Relaxed structures from a DFT study of the step H* + H* → H2(g) (with both atoms from the first of two neighbouring top atoms that aren't dimerised (GeH-H and GeH-H); each site atom also has an outer H) on H-covered Ge(001)-2×1

They can include metastable forms, forms that only their symmetry keeps from distorting, and reference structures, such as a clean host or a free molecule. Many lattices were held, and may come from another functional. Learned potentials proposed many of the starting structures, and made any amorphous part.

A slab (112 Ge and 50 H atoms), relaxed in r2SCAN+rVV10 with the first 64 atoms held:
162
Lattice="16.001 0 0 0 16.001 0 0 0 21" pbc="T T F"
H 2 0.829 4.75
H 6 0.829 4.75
H 10.001 0.829 4.75
H 14.001 0.829 4.75
H 2 3.171 4.75
H 6 3.171 4.75
H 10.001 3.171 4.75
H 14.001 3.171 4.75
H 2 4.829 4.75
H 6 4.829 4.75
H 10.001 4.829 4.75
H 14.001 4.829 4.75
H 2 7.171 4.75
H 6 7.171 4.75
H 10.001 7.171 4.75
H 14.001 7.171 4.75
H 2 8.83 4.75
H 6 8.83 4.75
H 10.001 8.83 4.75
H 14.001 8.83 4.75
H 2 11.172 4.75
H 6 11.172 4.75
H 10.001 11.172 4.75
H 14.001 11.172 4.75
H 2 12.83 4.75
H 6 12.83 4.75
H 10.001 12.83 4.75
H 14.001 12.83 4.75
H 2 15.172 4.75
H 6 15.172 4.75
H 10.001 15.172 4.75
H 14.001 15.172 4.75
Ge 2 2 5.75
Ge 6 2 5.75
Ge 10.001 2 5.75
Ge 14.001 2 5.75
Ge 2 6 5.75
Ge 6 6 5.75
Ge 10.001 6 5.75
Ge 14.001 6 5.75
Ge 2 10.001 5.75
Ge 6 10.001 5.75
Ge 10.001 10.001 5.75
Ge 14.001 10.001 5.75
Ge 2 14.001 5.75
Ge 6 14.001 5.75
Ge 10.001 14.001 5.75
Ge 14.001 14.001 5.75
Ge 0 2 7.164
Ge 4 2 7.164
Ge 8.001 2 7.164
Ge 12.001 2 7.164
Ge 0 6 7.164
Ge 4 6 7.164
Ge 8.001 6 7.164
Ge 12.001 6 7.164
Ge 0 10.001 7.164
Ge 4 10.001 7.164
Ge 8.001 10.001 7.164
Ge 12.001 10.001 7.164
Ge 0 14.001 7.164
Ge 4 14.001 7.164
Ge 8.001 14.001 7.164
Ge 12.001 14.001 7.164
Ge 4.033 0 8.578
Ge 7.967 0 8.578
Ge 12.034 0 8.578
Ge 15.968 0 8.578
Ge 4.026 3.996 8.568
Ge 7.983 4.005 8.587
Ge 12.018 4.005 8.587
Ge 15.975 3.996 8.568
Ge 4.031 8 8.576
Ge 7.963 8.001 8.577
Ge 12.038 8 8.577
Ge 15.97 8.001 8.576
Ge 4.026 12.005 8.568
Ge 7.983 11.996 8.587
Ge 12.019 11.996 8.587
Ge 15.976 12.005 8.568
Ge 2 0 9.907
Ge 10.001 0 9.905
Ge 2 3.999 9.906
Ge 2 8 9.906
Ge 10.001 8.001 9.9
Ge 2 12.002 9.906
Ge 10 4.039 9.961
Ge 10.001 11.962 9.961
Ge 6 0 10.083
Ge 14.001 0 10.083
Ge 5.992 3.986 10.056
Ge 14.009 3.985 10.055
Ge 5.996 8.001 10.08
Ge 14.006 8 10.079
Ge 5.992 12.016 10.055
Ge 14.009 12.015 10.056
Ge 2 2 11.275
Ge 10.001 2.002 11.279
Ge 2 6 11.274
Ge 10.001 6.067 11.346
Ge 10.001 9.934 11.346
Ge 2.001 10.001 11.274
Ge 2 14.001 11.275
Ge 10.001 13.999 11.279
Ge 5.999 2.002 11.545
Ge 14.002 2.002 11.545
Ge 5.985 5.971 11.511
Ge 14.016 5.97 11.511
Ge 5.986 10.031 11.511
Ge 14.016 10.03 11.511
Ge 5.999 13.999 11.545
Ge 14.002 13.999 11.545
Ge 0.118 2.001 12.839
Ge 3.883 2.001 12.839
Ge 8.118 2.001 12.841
Ge 11.883 2 12.841
Ge 0.114 5.997 12.831
Ge 3.886 5.997 12.831
Ge 8.062 5.997 12.844
Ge 11.939 5.996 12.843
Ge 0.114 10.004 12.83
Ge 3.886 10.004 12.831
Ge 8.062 10.005 12.843
Ge 11.939 10.005 12.844
Ge 0.118 14 12.839
Ge 3.883 14 12.839
Ge 8.118 14.001 12.841
Ge 11.883 14.001 12.841
Ge 0.75 0 14.102
Ge 3.25 0 14.103
Ge 8.751 0 14.108
Ge 11.25 0 14.108
Ge 0.751 4.003 14.102
Ge 3.249 4.002 14.102
Ge 8.749 4.005 14.105
Ge 11.253 4.005 14.104
Ge 0.75 8.001 14.09
Ge 3.251 8 14.091
Ge 0.751 11.999 14.102
Ge 3.249 11.999 14.102
Ge 8.748 11.996 14.105
Ge 11.252 11.996 14.105
Ge 7.872 8.001 14.217
Ge 12.13 8 14.216
H 6.452 8.001 14.814
H 13.551 7.999 14.813
H 8.856 8.002 15.394
H 11.147 7.999 15.394
H 0.216 8 15.542
H 3.783 8.001 15.543
H 0.211 0 15.552
H 3.789 0.001 15.552
H 8.21 0 15.558
H 11.791 0.001 15.558
H 0.209 4.003 15.551
H 3.791 4.004 15.55
H 8.217 3.997 15.558
H 11.785 3.999 15.557
H 0.209 11.997 15.551
H 3.791 11.998 15.551
H 8.216 12.002 15.558
H 11.784 12.004 15.558

A slab (112 Ge and 50 H atoms), relaxed in rev-vdW-DF2 with the first 64 atoms held:
162
Lattice="16.001 0 0 0 16.001 0 0 0 21" pbc="T T F"
H 2 0.829 4.75
H 6 0.829 4.75
H 10.001 0.829 4.75
H 14.001 0.829 4.75
H 2 3.171 4.75
H 6 3.171 4.75
H 10.001 3.171 4.75
H 14.001 3.171 4.75
H 2 4.829 4.75
H 6 4.829 4.75
H 10.001 4.829 4.75
H 14.001 4.829 4.75
H 2 7.171 4.75
H 6 7.171 4.75
H 10.001 7.171 4.75
H 14.001 7.171 4.75
H 2 8.83 4.75
H 6 8.83 4.75
H 10.001 8.83 4.75
H 14.001 8.83 4.75
H 2 11.172 4.75
H 6 11.172 4.75
H 10.001 11.172 4.75
H 14.001 11.172 4.75
H 2 12.83 4.75
H 6 12.83 4.75
H 10.001 12.83 4.75
H 14.001 12.83 4.75
H 2 15.172 4.75
H 6 15.172 4.75
H 10.001 15.172 4.75
H 14.001 15.172 4.75
Ge 2 2 5.75
Ge 6 2 5.75
Ge 10.001 2 5.75
Ge 14.001 2 5.75
Ge 2 6 5.75
Ge 6 6 5.75
Ge 10.001 6 5.75
Ge 14.001 6 5.75
Ge 2 10.001 5.75
Ge 6 10.001 5.75
Ge 10.001 10.001 5.75
Ge 14.001 10.001 5.75
Ge 2 14.001 5.75
Ge 6 14.001 5.75
Ge 10.001 14.001 5.75
Ge 14.001 14.001 5.75
Ge 0 2 7.164
Ge 4 2 7.164
Ge 8.001 2 7.164
Ge 12.001 2 7.164
Ge 0 6 7.164
Ge 4 6 7.164
Ge 8.001 6 7.164
Ge 12.001 6 7.164
Ge 0 10.001 7.164
Ge 4 10.001 7.164
Ge 8.001 10.001 7.164
Ge 12.001 10.001 7.164
Ge 0 14.001 7.164
Ge 4 14.001 7.164
Ge 8.001 14.001 7.164
Ge 12.001 14.001 7.164
Ge 4.03 0 8.621
Ge 7.968 0 8.62
Ge 12.033 0 8.62
Ge 15.971 0 8.621
Ge 4.023 3.996 8.612
Ge 7.987 4.005 8.63
Ge 12.013 4.004 8.63
Ge 15.979 3.996 8.612
Ge 4.029 8 8.619
Ge 7.957 8.001 8.62
Ge 12.044 8 8.619
Ge 15.972 8.001 8.619
Ge 4.022 12.005 8.612
Ge 7.988 11.997 8.63
Ge 12.014 11.996 8.63
Ge 15.979 12.005 8.612
Ge 2 0 9.998
Ge 10.001 0 9.993
Ge 2 4 9.998
Ge 2 8 9.996
Ge 10 8.001 9.976
Ge 2 12.001 9.998
Ge 5.994 3.984 10.128
Ge 10 4.043 10.054
Ge 14.008 3.983 10.127
Ge 5.994 12.018 10.127
Ge 10.001 11.958 10.054
Ge 14.007 12.017 10.128
Ge 6 0 10.158
Ge 14.001 0 10.158
Ge 5.992 8.001 10.16
Ge 14.009 8 10.16
Ge 2 2 11.41
Ge 10 2.001 11.411
Ge 2 6 11.408
Ge 2.001 10 11.408
Ge 2 14.001 11.41
Ge 10.001 13.999 11.411
Ge 10.001 6.076 11.477
Ge 10.001 9.925 11.477
Ge 5.989 5.968 11.624
Ge 14.012 5.967 11.623
Ge 5.989 10.034 11.623
Ge 14.012 10.033 11.624
Ge 6 2.002 11.656
Ge 14.002 2.002 11.656
Ge 5.999 13.999 11.656
Ge 14.002 13.999 11.656
Ge 0.107 2.002 13.003
Ge 3.893 2.002 13.002
Ge 8.108 2.001 13.003
Ge 11.893 2.001 13.002
Ge 0.102 5.997 12.991
Ge 3.899 5.997 12.991
Ge 8.056 6.001 13.008
Ge 11.946 6.001 13.006
Ge 0.102 10.004 12.991
Ge 3.899 10.004 12.991
Ge 8.055 10.001 13.006
Ge 11.946 10 13.008
Ge 0.107 13.999 13.003
Ge 3.894 13.999 13.002
Ge 8.108 13.999 13.003
Ge 11.893 13.999 13.003
Ge 0.736 0 14.311
Ge 3.264 0 14.311
Ge 8.737 0 14.314
Ge 11.265 0 14.314
Ge 0.736 4.004 14.309
Ge 3.264 4.004 14.309
Ge 8.736 4.007 14.311
Ge 11.267 4.007 14.31
Ge 0.737 8 14.294
Ge 3.265 8 14.294
Ge 0.737 11.997 14.309
Ge 3.265 11.997 14.309
Ge 8.735 11.994 14.311
Ge 11.266 11.994 14.311
Ge 7.854 8.001 14.418
Ge 12.148 8 14.418
H 6.425 8.002 15.03
H 13.577 7.999 15.03
H 8.858 8.002 15.596
H 11.144 7.999 15.596
H 0.165 -0.001 15.774
H 3.835 0.001 15.773
H 8.166 -0.001 15.777
H 11.836 0.001 15.777
H 0.163 4.006 15.771
H 3.838 4.007 15.771
H 8.171 3.999 15.776
H 11.832 4.002 15.775
H 0.174 8 15.759
H 3.828 8.001 15.759
H 0.163 11.994 15.771
H 3.838 11.996 15.771
H 8.17 11.999 15.775
H 11.831 12.002 15.776

A slab (112 Ge and 50 H atoms), relaxed in PBEsol with the first 64 atoms held:
162
Lattice="16.001 0 0 0 16.001 0 0 0 21" pbc="T T F"
H 2 0.829 4.75
H 6 0.829 4.75
H 10.001 0.829 4.75
H 14.001 0.829 4.75
H 2 3.171 4.75
H 6 3.171 4.75
H 10.001 3.171 4.75
H 14.001 3.171 4.75
H 2 4.829 4.75
H 6 4.829 4.75
H 10.001 4.829 4.75
H 14.001 4.829 4.75
H 2 7.171 4.75
H 6 7.171 4.75
H 10.001 7.171 4.75
H 14.001 7.171 4.75
H 2 8.83 4.75
H 6 8.83 4.75
H 10.001 8.83 4.75
H 14.001 8.83 4.75
H 2 11.172 4.75
H 6 11.172 4.75
H 10.001 11.172 4.75
H 14.001 11.172 4.75
H 2 12.83 4.75
H 6 12.83 4.75
H 10.001 12.83 4.75
H 14.001 12.83 4.75
H 2 15.172 4.75
H 6 15.172 4.75
H 10.001 15.172 4.75
H 14.001 15.172 4.75
Ge 2 2 5.75
Ge 6 2 5.75
Ge 10.001 2 5.75
Ge 14.001 2 5.75
Ge 2 6 5.75
Ge 6 6 5.75
Ge 10.001 6 5.75
Ge 14.001 6 5.75
Ge 2 10.001 5.75
Ge 6 10.001 5.75
Ge 10.001 10.001 5.75
Ge 14.001 10.001 5.75
Ge 2 14.001 5.75
Ge 6 14.001 5.75
Ge 10.001 14.001 5.75
Ge 14.001 14.001 5.75
Ge 0 2 7.164
Ge 4 2 7.164
Ge 8.001 2 7.164
Ge 12.001 2 7.164
Ge 0 6 7.164
Ge 4 6 7.164
Ge 8.001 6 7.164
Ge 12.001 6 7.164
Ge 0 10.001 7.164
Ge 4 10.001 7.164
Ge 8.001 10.001 7.164
Ge 12.001 10.001 7.164
Ge 0 14.001 7.164
Ge 4 14.001 7.164
Ge 8.001 14.001 7.164
Ge 12.001 14.001 7.164
Ge 4.034 0 8.589
Ge 7.967 0 8.588
Ge 12.035 0 8.588
Ge 15.967 0 8.589
Ge 4.026 3.996 8.58
Ge 7.982 4.005 8.598
Ge 12.018 4.005 8.598
Ge 15.975 3.996 8.58
Ge 4.032 8 8.587
Ge 7.959 8.001 8.588
Ge 12.043 8 8.588
Ge 15.969 8.001 8.587
Ge 4.026 12.005 8.579
Ge 7.983 11.996 8.598
Ge 12.019 11.996 8.598
Ge 15.975 12.005 8.58
Ge 2 0 9.929
Ge 10.001 0 9.929
Ge 2 4 9.929
Ge 2 8 9.93
Ge 10.001 8.001 9.917
Ge 2 12.001 9.929
Ge 10 4.042 9.985
Ge 10.001 11.959 9.985
Ge 6.001 0 10.104
Ge 14 0 10.104
Ge 5.992 3.985 10.076
Ge 14.009 3.984 10.075
Ge 5.994 8.001 10.105
Ge 14.007 8 10.105
Ge 5.992 12.017 10.075
Ge 14.009 12.016 10.076
Ge 2 2 11.309
Ge 10.001 2.003 11.314
Ge 2 6 11.31
Ge 2 10.001 11.309
Ge 2 14.001 11.309
Ge 10 13.998 11.314
Ge 10.001 6.069 11.382
Ge 10.001 9.932 11.382
Ge 5.987 5.97 11.544
Ge 14.015 5.969 11.543
Ge 5.986 10.032 11.543
Ge 14.015 10.031 11.544
Ge 6.001 2.002 11.574
Ge 14.001 2.001 11.574
Ge 6 13.999 11.574
Ge 14 13.999 11.574
Ge 0.114 2.001 12.879
Ge 3.886 2.001 12.878
Ge 8.117 2.002 12.883
Ge 11.885 2.001 12.883
Ge 0.112 5.996 12.872
Ge 3.888 5.996 12.872
Ge 8.062 5.999 12.889
Ge 11.94 5.998 12.888
Ge 0.112 10.005 12.872
Ge 3.888 10.005 12.872
Ge 8.061 10.002 12.887
Ge 11.939 10.002 12.89
Ge 0.114 14 12.878
Ge 3.886 14 12.879
Ge 8.116 13.999 12.883
Ge 11.884 13.999 12.884
Ge 0.748 8 14.14
Ge 3.252 8.001 14.14
Ge 0.75 0 14.151
Ge 3.249 0 14.151
Ge 8.751 0 14.158
Ge 11.25 0 14.159
Ge 0.752 4.001 14.152
Ge 3.249 4.001 14.152
Ge 8.75 4.006 14.158
Ge 11.253 4.006 14.157
Ge 0.751 12 14.152
Ge 3.249 12 14.152
Ge 8.748 11.995 14.157
Ge 11.251 11.995 14.159
Ge 7.873 8.001 14.27
Ge 12.129 8 14.27
H 6.448 8.002 14.878
H 13.555 7.999 14.877
H 8.884 8.002 15.436
H 11.119 7.999 15.437
H 0.206 -0.001 15.615
H 3.793 0.001 15.614
H 8.206 -0.001 15.622
H 11.795 0.001 15.622
H 0.205 4.001 15.615
H 3.796 4.003 15.614
H 8.214 3.997 15.625
H 11.79 3.999 15.624
H 0.2 8 15.603
H 3.8 8.002 15.603
H 0.205 11.998 15.614
H 3.795 11.999 15.615
H 8.211 12.001 15.624
H 11.787 12.004 15.625

A slab (112 Ge and 48 H atoms), relaxed in r2SCAN+rVV10 with the first 64 atoms held:
160
Lattice="16.001 0 0 0 16.001 0 0 0 21" pbc="T T F"
H 2 0.829 4.75
H 6 0.829 4.75
H 10.001 0.829 4.75
H 14.001 0.829 4.75
H 2 3.171 4.75
H 6 3.171 4.75
H 10.001 3.171 4.75
H 14.001 3.171 4.75
H 2 4.829 4.75
H 6 4.829 4.75
H 10.001 4.829 4.75
H 14.001 4.829 4.75
H 2 7.171 4.75
H 6 7.171 4.75
H 10.001 7.171 4.75
H 14.001 7.171 4.75
H 2 8.83 4.75
H 6 8.83 4.75
H 10.001 8.83 4.75
H 14.001 8.83 4.75
H 2 11.172 4.75
H 6 11.172 4.75
H 10.001 11.172 4.75
H 14.001 11.172 4.75
H 2 12.83 4.75
H 6 12.83 4.75
H 10.001 12.83 4.75
H 14.001 12.83 4.75
H 2 15.172 4.75
H 6 15.172 4.75
H 10.001 15.172 4.75
H 14.001 15.172 4.75
Ge 2 2 5.75
Ge 6 2 5.75
Ge 10.001 2 5.75
Ge 14.001 2 5.75
Ge 2 6 5.75
Ge 6 6 5.75
Ge 10.001 6 5.75
Ge 14.001 6 5.75
Ge 2 10.001 5.75
Ge 6 10.001 5.75
Ge 10.001 10.001 5.75
Ge 14.001 10.001 5.75
Ge 2 14.001 5.75
Ge 6 14.001 5.75
Ge 10.001 14.001 5.75
Ge 14.001 14.001 5.75
Ge 0 2 7.164
Ge 4 2 7.164
Ge 8.001 2 7.164
Ge 12.001 2 7.164
Ge 0 6 7.164
Ge 4 6 7.164
Ge 8.001 6 7.164
Ge 12.001 6 7.164
Ge 0 10.001 7.164
Ge 4 10.001 7.164
Ge 8.001 10.001 7.164
Ge 12.001 10.001 7.164
Ge 0 14.001 7.164
Ge 4 14.001 7.164
Ge 8.001 14.001 7.164
Ge 12.001 14.001 7.164
Ge 4.034 0 8.577
Ge 7.967 0 8.577
Ge 12.033 0 8.578
Ge 15.969 0 8.579
Ge 4.034 4 8.576
Ge 7.973 4.002 8.582
Ge 12.021 4.004 8.584
Ge 15.974 3.999 8.573
Ge 4.036 8 8.576
Ge 7.964 8.001 8.578
Ge 12.033 8 8.573
Ge 15.975 8.001 8.575
Ge 4.034 12.001 8.576
Ge 7.972 11.999 8.582
Ge 12.021 11.997 8.584
Ge 15.974 12.002 8.573
Ge 2.001 0 9.907
Ge 10 0 9.907
Ge 2.002 4 9.906
Ge 9.995 4.02 9.936
Ge 2.004 8.001 9.907
Ge 10.004 8 9.901
Ge 2.002 12.001 9.906
Ge 9.994 11.981 9.936
Ge 6 0 10.081
Ge 14 0 10.082
Ge 6.001 4 10.078
Ge 14.004 3.987 10.064
Ge 5.998 8.001 10.084
Ge 14.002 8.001 10.07
Ge 6.001 12.001 10.078
Ge 14.004 12.014 10.064
Ge 2.002 2 11.276
Ge 9.997 2 11.279
Ge 2.005 6 11.274
Ge 9.978 6.037 11.31
Ge 2.005 10.001 11.274
Ge 9.978 9.964 11.31
Ge 2.002 14.001 11.276
Ge 9.996 14 11.279
Ge 6.004 2 11.545
Ge 14.001 2.001 11.549
Ge 6.017 5.996 11.544
Ge 14.025 5.989 11.517
Ge 6.016 10.005 11.544
Ge 14.024 10.012 11.517
Ge 6.004 14.001 11.545
Ge 14 14 11.549
Ge 0.119 2 12.838
Ge 3.886 2 12.838
Ge 8.117 2.008 12.845
Ge 11.88 1.998 12.841
Ge 11.909 5.947 12.809
Ge 0.122 5.997 12.836
Ge 3.893 5.998 12.831
Ge 0.122 10.004 12.836
Ge 3.893 10.003 12.832
Ge 11.909 10.054 12.81
Ge 0.118 14.001 12.838
Ge 3.886 14 12.838
Ge 8.116 13.993 12.845
Ge 11.88 14.002 12.841
Ge 8.102 6.103 12.892
Ge 8.102 9.897 12.891
Ge 0.752 0 14.102
Ge 3.251 0 14.103
Ge 8.746 0 14.106
Ge 11.246 0 14.107
Ge 0.755 3.999 14.102
Ge 3.254 4.002 14.101
Ge 8.721 4.036 14.085
Ge 11.224 3.989 14.112
Ge 0.754 8.001 14.097
Ge 3.257 8 14.095
Ge 11.654 8 14.089
Ge 0.754 12.003 14.102
Ge 3.253 11.999 14.102
Ge 8.72 11.964 14.085
Ge 11.223 12.012 14.112
Ge 8.235 8 14.534
H 10.055 8.001 14.537
H 8.216 4 15.548
H 0.212 8 15.547
H 3.793 8.001 15.547
H 12.269 8 15.504
H 8.215 12 15.548
H 0.21 -0.001 15.551
H 3.789 0.001 15.553
H 8.212 -0.001 15.558
H 11.791 0.001 15.555
H 0.211 4.003 15.551
H 3.792 4.004 15.552
H 11.785 4.012 15.553
H 0.21 11.997 15.551
H 3.791 11.999 15.552
H 11.784 11.99 15.554

A slab (112 Ge and 48 H atoms), relaxed in rev-vdW-DF2 with the first 64 atoms held:
160
Lattice="16.001 0 0 0 16.001 0 0 0 21" pbc="T T F"
H 2 0.829 4.75
H 6 0.829 4.75
H 10.001 0.829 4.75
H 14.001 0.829 4.75
H 2 3.171 4.75
H 6 3.171 4.75
H 10.001 3.171 4.75
H 14.001 3.171 4.75
H 2 4.829 4.75
H 6 4.829 4.75
H 10.001 4.829 4.75
H 14.001 4.829 4.75
H 2 7.171 4.75
H 6 7.171 4.75
H 10.001 7.171 4.75
H 14.001 7.171 4.75
H 2 8.83 4.75
H 6 8.83 4.75
H 10.001 8.83 4.75
H 14.001 8.83 4.75
H 2 11.172 4.75
H 6 11.172 4.75
H 10.001 11.172 4.75
H 14.001 11.172 4.75
H 2 12.83 4.75
H 6 12.83 4.75
H 10.001 12.83 4.75
H 14.001 12.83 4.75
H 2 15.172 4.75
H 6 15.172 4.75
H 10.001 15.172 4.75
H 14.001 15.172 4.75
Ge 2 2 5.75
Ge 6 2 5.75
Ge 10.001 2 5.75
Ge 14.001 2 5.75
Ge 2 6 5.75
Ge 6 6 5.75
Ge 10.001 6 5.75
Ge 14.001 6 5.75
Ge 2 10.001 5.75
Ge 6 10.001 5.75
Ge 10.001 10.001 5.75
Ge 14.001 10.001 5.75
Ge 2 14.001 5.75
Ge 6 14.001 5.75
Ge 10.001 14.001 5.75
Ge 14.001 14.001 5.75
Ge 0 2 7.164
Ge 4 2 7.164
Ge 8.001 2 7.164
Ge 12.001 2 7.164
Ge 0 6 7.164
Ge 4 6 7.164
Ge 8.001 6 7.164
Ge 12.001 6 7.164
Ge 0 10.001 7.164
Ge 4 10.001 7.164
Ge 8.001 10.001 7.164
Ge 12.001 10.001 7.164
Ge 0 14.001 7.164
Ge 4 14.001 7.164
Ge 8.001 14.001 7.164
Ge 12.001 14.001 7.164
Ge 4.03 0 8.619
Ge 7.968 0 8.619
Ge 12.03 0 8.621
Ge 15.969 0 8.622
Ge 4.033 4 8.62
Ge 7.975 4.002 8.624
Ge 12.015 4.005 8.629
Ge 15.977 3.999 8.616
Ge 4.034 8 8.618
Ge 7.963 8.001 8.621
Ge 12.034 8 8.615
Ge 15.978 8.001 8.619
Ge 4.033 12 8.62
Ge 7.976 12 8.624
Ge 12.015 11.997 8.628
Ge 15.977 12.003 8.616
Ge 2 0 9.996
Ge 9.998 0.001 9.995
Ge 2.003 3.999 9.996
Ge 9.99 4.022 10.031
Ge 2.005 8 9.997
Ge 10.004 8.001 9.986
Ge 2.003 12.002 9.996
Ge 9.991 11.981 10.031
Ge 14.003 3.986 10.139
Ge 14.003 8.001 10.147
Ge 14.002 12.015 10.139
Ge 5.998 0 10.154
Ge 13.998 0 10.158
Ge 6.003 3.999 10.153
Ge 5.995 8 10.16
Ge 6.003 12.002 10.152
Ge 2.001 1.999 11.41
Ge 9.993 2 11.412
Ge 2.006 5.999 11.407
Ge 9.972 6.044 11.446
Ge 2.006 10.001 11.407
Ge 9.973 9.96 11.445
Ge 2.001 14.001 11.41
Ge 9.993 14.004 11.412
Ge 14.026 5.988 11.63
Ge 14.025 10.013 11.631
Ge 6.003 1.999 11.655
Ge 13.998 2 11.662
Ge 6.027 5.994 11.656
Ge 6.027 10.006 11.656
Ge 6.003 14.002 11.654
Ge 13.997 14 11.662
Ge 0.107 2 13.003
Ge 3.897 1.999 13.001
Ge 8.103 2.01 13.007
Ge 11.885 1.999 13.005
Ge 11.916 5.94 12.972
Ge 0.115 5.997 13
Ge 3.909 5.996 12.987
Ge 0.115 10.005 13
Ge 3.909 10.004 12.987
Ge 11.916 10.062 12.972
Ge 0.107 14.001 13.002
Ge 3.897 14 13
Ge 8.103 13.993 13.007
Ge 11.885 14.003 13.004
Ge 8.091 6.138 13.068
Ge 8.092 9.865 13.066
Ge 0.739 0 14.313
Ge 3.267 -0.001 14.311
Ge 8.725 0.001 14.314
Ge 11.254 0.001 14.316
Ge 0.744 3.998 14.312
Ge 3.272 4.004 14.307
Ge 8.693 4.048 14.281
Ge 11.225 3.987 14.322
Ge 0.746 8 14.304
Ge 3.278 8 14.295
Ge 11.679 8.001 14.283
Ge 0.744 12.003 14.313
Ge 3.272 11.996 14.307
Ge 8.693 11.954 14.281
Ge 11.225 12.015 14.322
H 10.057 8.002 14.712
Ge 8.212 8.002 14.777
H 12.292 8 15.716
H 0.165 -0.001 15.774
H 3.838 0 15.774
H 8.16 -0.001 15.78
H 11.832 0.001 15.776
H 0.169 4.004 15.774
H 3.843 4.006 15.77
H 8.165 3.998 15.762
H 11.825 4.014 15.773
H 0.175 8 15.768
H 3.847 8.001 15.76
H 0.169 11.995 15.774
H 3.844 11.996 15.769
H 8.166 12.002 15.761
H 11.824 11.991 15.774

A slab (112 Ge and 48 H atoms), relaxed in PBEsol with the first 64 atoms held:
160
Lattice="16.001 0 0 0 16.001 0 0 0 21" pbc="T T F"
H 2 0.829 4.75
H 6 0.829 4.75
H 10.001 0.829 4.75
H 14.001 0.829 4.75
H 2 3.171 4.75
H 6 3.171 4.75
H 10.001 3.171 4.75
H 14.001 3.171 4.75
H 2 4.829 4.75
H 6 4.829 4.75
H 10.001 4.829 4.75
H 14.001 4.829 4.75
H 2 7.171 4.75
H 6 7.171 4.75
H 10.001 7.171 4.75
H 14.001 7.171 4.75
H 2 8.83 4.75
H 6 8.83 4.75
H 10.001 8.83 4.75
H 14.001 8.83 4.75
H 2 11.172 4.75
H 6 11.172 4.75
H 10.001 11.172 4.75
H 14.001 11.172 4.75
H 2 12.83 4.75
H 6 12.83 4.75
H 10.001 12.83 4.75
H 14.001 12.83 4.75
H 2 15.172 4.75
H 6 15.172 4.75
H 10.001 15.172 4.75
H 14.001 15.172 4.75
Ge 2 2 5.75
Ge 6 2 5.75
Ge 10.001 2 5.75
Ge 14.001 2 5.75
Ge 2 6 5.75
Ge 6 6 5.75
Ge 10.001 6 5.75
Ge 14.001 6 5.75
Ge 2 10.001 5.75
Ge 6 10.001 5.75
Ge 10.001 10.001 5.75
Ge 14.001 10.001 5.75
Ge 2 14.001 5.75
Ge 6 14.001 5.75
Ge 10.001 14.001 5.75
Ge 14.001 14.001 5.75
Ge 0 2 7.164
Ge 4 2 7.164
Ge 8.001 2 7.164
Ge 12.001 2 7.164
Ge 0 6 7.164
Ge 4 6 7.164
Ge 8.001 6 7.164
Ge 12.001 6 7.164
Ge 0 10.001 7.164
Ge 4 10.001 7.164
Ge 8.001 10.001 7.164
Ge 12.001 10.001 7.164
Ge 0 14.001 7.164
Ge 4 14.001 7.164
Ge 8.001 14.001 7.164
Ge 12.001 14.001 7.164
Ge 4.033 0 8.59
Ge 7.967 0 8.589
Ge 12.033 0 8.592
Ge 15.967 0 8.593
Ge 4.034 4 8.589
Ge 7.972 4.002 8.594
Ge 12.021 4.004 8.598
Ge 15.975 3.999 8.586
Ge 4.036 8 8.588
Ge 7.961 8.001 8.59
Ge 12.036 8 8.585
Ge 15.975 8.001 8.588
Ge 4.035 12.001 8.589
Ge 7.972 12 8.593
Ge 12.021 11.997 8.597
Ge 15.974 12.002 8.586
Ge 2 0 9.935
Ge 9.999 0 9.934
Ge 2.003 3.999 9.934
Ge 2.004 8.001 9.934
Ge 10.003 8.001 9.923
Ge 2.003 12.002 9.934
Ge 9.993 4.019 9.963
Ge 9.993 11.982 9.962
Ge 6 0 10.102
Ge 13.999 0 10.109
Ge 6.001 4 10.101
Ge 14.004 3.985 10.09
Ge 5.996 8 10.108
Ge 14.003 8 10.096
Ge 6.002 12.001 10.101
Ge 14.004 12.015 10.09
Ge 2.002 2 11.318
Ge 9.993 2 11.32
Ge 2.007 6 11.314
Ge 9.975 6.039 11.348
Ge 2.007 10.002 11.314
Ge 9.974 9.963 11.347
Ge 2.002 14.001 11.318
Ge 9.993 14.001 11.32
Ge 6.004 2 11.575
Ge 13.999 2 11.587
Ge 6.023 5.996 11.577
Ge 14.026 5.989 11.554
Ge 6.022 10.005 11.577
Ge 14.025 10.012 11.554
Ge 6.004 14.001 11.575
Ge 13.999 14.001 11.588
Ge 0.117 2 12.889
Ge 3.891 2 12.884
Ge 8.111 2.01 12.893
Ge 11.877 1.997 12.891
Ge 11.908 5.944 12.855
Ge 0.124 5.997 12.885
Ge 3.9 5.998 12.874
Ge 8.101 6.122 12.943
Ge 8.101 9.879 12.942
Ge 0.124 10.005 12.885
Ge 3.9 10.003 12.874
Ge 11.907 10.057 12.855
Ge 0.117 14.001 12.889
Ge 3.891 14.001 12.884
Ge 8.111 13.991 12.893
Ge 11.877 14.004 12.89
Ge 8.715 4.046 14.133
Ge 3.263 8 14.146
Ge 11.649 8 14.138
Ge 8.714 11.956 14.133
Ge 0.755 0 14.162
Ge 3.253 0 14.157
Ge 8.737 0 14.163
Ge 11.236 0 14.166
Ge 0.762 3.999 14.162
Ge 3.259 4.004 14.155
Ge 11.216 3.989 14.168
Ge 0.761 8.001 14.152
Ge 0.762 12.002 14.162
Ge 3.259 11.997 14.155
Ge 11.215 12.012 14.168
Ge 8.23 8.001 14.604
H 10.042 8.001 14.605
H 0.21 -0.001 15.625
H 3.797 0.001 15.621
H 8.2 -0.001 15.629
H 11.786 0.001 15.627
H 0.215 4.005 15.624
H 3.803 4.006 15.619
H 8.21 4.005 15.612
H 11.783 4.015 15.622
H 0.217 8 15.617
H 3.804 8.001 15.612
H 12.262 8 15.564
H 0.214 11.995 15.624
H 3.803 11.997 15.619
H 8.21 11.994 15.612
H 11.782 11.988 15.622
